Relaxed structures: In0.1875Ga0.8125Sb/In0.125Al0.25Ga0.625As0.25Sb0.75 on InAs(001)

Each layer is strained to the substrate's lattice, and an alloy is one quasirandom cell.

Bulk In0.125Al0.25Ga0.625As0.25Sb0.75, strained in its (001) plane (4 Al, 4 As, 10 Ga, 2 In and 12 Sb atoms), relaxed in r2SCAN+rVV10:
32
Lattice="8.6069 0 0 0 8.6069 0 0 0 12.0643" pbc="T T T"
Ga 0.024 4.278 0.717
Ga 4.276 4.295 0.738
Ga 0.117 0.008 0.864
In 4.189 0.001 0.892
Sb 2.131 4.3 2.306
Sb 6.472 4.33 2.262
As 2.04 8.595 2.405
Sb 6.563 8.587 2.358
Ga 2.122 2.058 3.743
Al 6.463 2.163 3.807
Ga 2.046 6.538 3.829
Al 6.581 6.454 3.907
Sb 0.029 2.147 5.309
Sb 4.258 2.102 5.286
As 0.026 6.501 5.331
Sb 4.285 6.502 5.303
Ga 4.258 4.297 6.735
Ga 0.042 4.409 6.673
Ga 0.028 8.553 6.825
Al 4.283 0.005 6.932
As 6.477 0.068 8.17
Sb 6.481 4.239 8.164
Sb 2.122 4.32 8.264
As 2.133 8.59 8.27
Al 6.495 2.032 9.677
Ga 2.12 2.059 9.69
Ga 2.127 6.545 9.705
In 6.476 6.554 9.724
Sb 4.294 2.173 11.203
Sb 0.022 2.087 11.29
Sb 4.2 6.421 11.282
Sb 0.104 6.5 11.366

A superlattice of the two layers (6 Al, 6 As, 35 Ga, 7 In and 42 Sb atoms), relaxed in r2SCAN:
96
Lattice="8.6069 0 0 0 8.6069 0 0 0 36.9517" pbc="T T T"
Ga 4.265 4.311 0.804
Ga 0.024 4.401 0.811
In 8.598 8.499 0.79
Ga 4.295 8.595 0.821
Sb 6.429 4.331 2.328
Sb 2.163 4.332 2.382
Sb 2.238 8.592 2.434
Sb 6.353 8.588 2.433
Ga 2.183 2.17 3.916
Ga 6.411 2.18 3.896
Ga 6.38 6.432 3.939
Ga 2.21 6.448 3.96
Sb 8.596 2.156 5.362
Sb 8.595 6.454 5.366
Sb 4.302 2.166 5.526
Sb 4.301 6.444 5.577
Ga 4.304 0.011 7.103
In 8.601 0.001 7.105
Ga 4.302 4.294 7.101
In 8.604 4.304 7.11
Sb 2.255 4.3 8.735
Sb 6.348 4.301 8.735
Sb 2.242 0.004 8.752
Sb 6.36 0.004 8.753
Ga 2.212 2.165 10.28
Ga 6.396 2.163 10.276
Ga 2.214 6.442 10.277
Ga 6.395 6.444 10.273
Sb 8.605 2.226 11.717
Sb 8.605 6.384 11.721
Sb 4.308 2.151 11.896
Sb 4.309 6.457 11.898
Ga 8.601 4.3 13.331
In 0.004 0.007 13.384
Ga 4.307 0.002 13.439
Ga 4.318 4.303 13.433
Sb 2.122 4.298 14.901
Sb 6.496 4.298 14.949
Sb 2.231 0.008 15.042
Sb 6.386 0.009 15.044
Ga 2.163 2.201 16.512
Ga 2.146 6.41 16.483
Ga 6.478 6.437 16.52
Ga 6.464 2.174 16.551
Sb 4.294 6.36 17.995
Sb 0.032 2.144 18.074
Sb 4.294 2.254 18.065
Sb 0.029 6.465 18.061
Ga 0.006 4.309 19.578
Ga 0.106 8.603 19.634
Ga 4.304 4.345 19.657
In 4.207 8.575 19.67
Sb 2.122 4.333 21.154
Sb 6.489 4.341 21.159
As 2.041 8.576 21.184
Sb 6.568 8.582 21.169
Ga 2.121 2.051 22.543
Al 6.467 2.146 22.648
Ga 2.04 6.555 22.673
Al 6.589 6.477 22.764
Sb 0.039 2.139 24.139
Sb 4.251 2.097 24.11
Sb 4.283 6.512 24.144
As 0.03 6.514 24.184
Ga 0.046 4.406 25.513
Ga 4.258 4.296 25.569
Ga 0.032 8.559 25.671
Al 4.281 0.011 25.771
As 6.476 0.071 27.008
Sb 6.481 4.238 27.008
Sb 2.125 4.32 27.109
As 2.134 8.594 27.11
Al 6.495 2.025 28.517
Ga 2.119 2.053 28.533
Ga 2.125 6.554 28.547
In 6.476 6.561 28.571
Sb 4.294 2.151 30.043
Sb 0.021 2.072 30.134
Sb 4.195 6.446 30.13
Sb 0.106 6.506 30.22
Ga 0.026 4.267 31.615
Ga 4.269 4.29 31.599
Ga 0.118 0.008 31.808
In 4.19 0.007 31.849
Sb 6.449 4.318 33.12
Sb 2.148 4.278 33.181
Sb 6.57 8.582 33.327
As 2.033 8.597 33.375
Ga 2.125 2.091 34.7
Al 6.453 2.202 34.722
Ga 2.051 6.479 34.734
Al 6.573 6.391 34.808
Sb 4.276 2.14 36.242
Sb 0.002 2.252 36.237
As 0.022 6.34 36.203
Sb 4.284 6.458 36.219
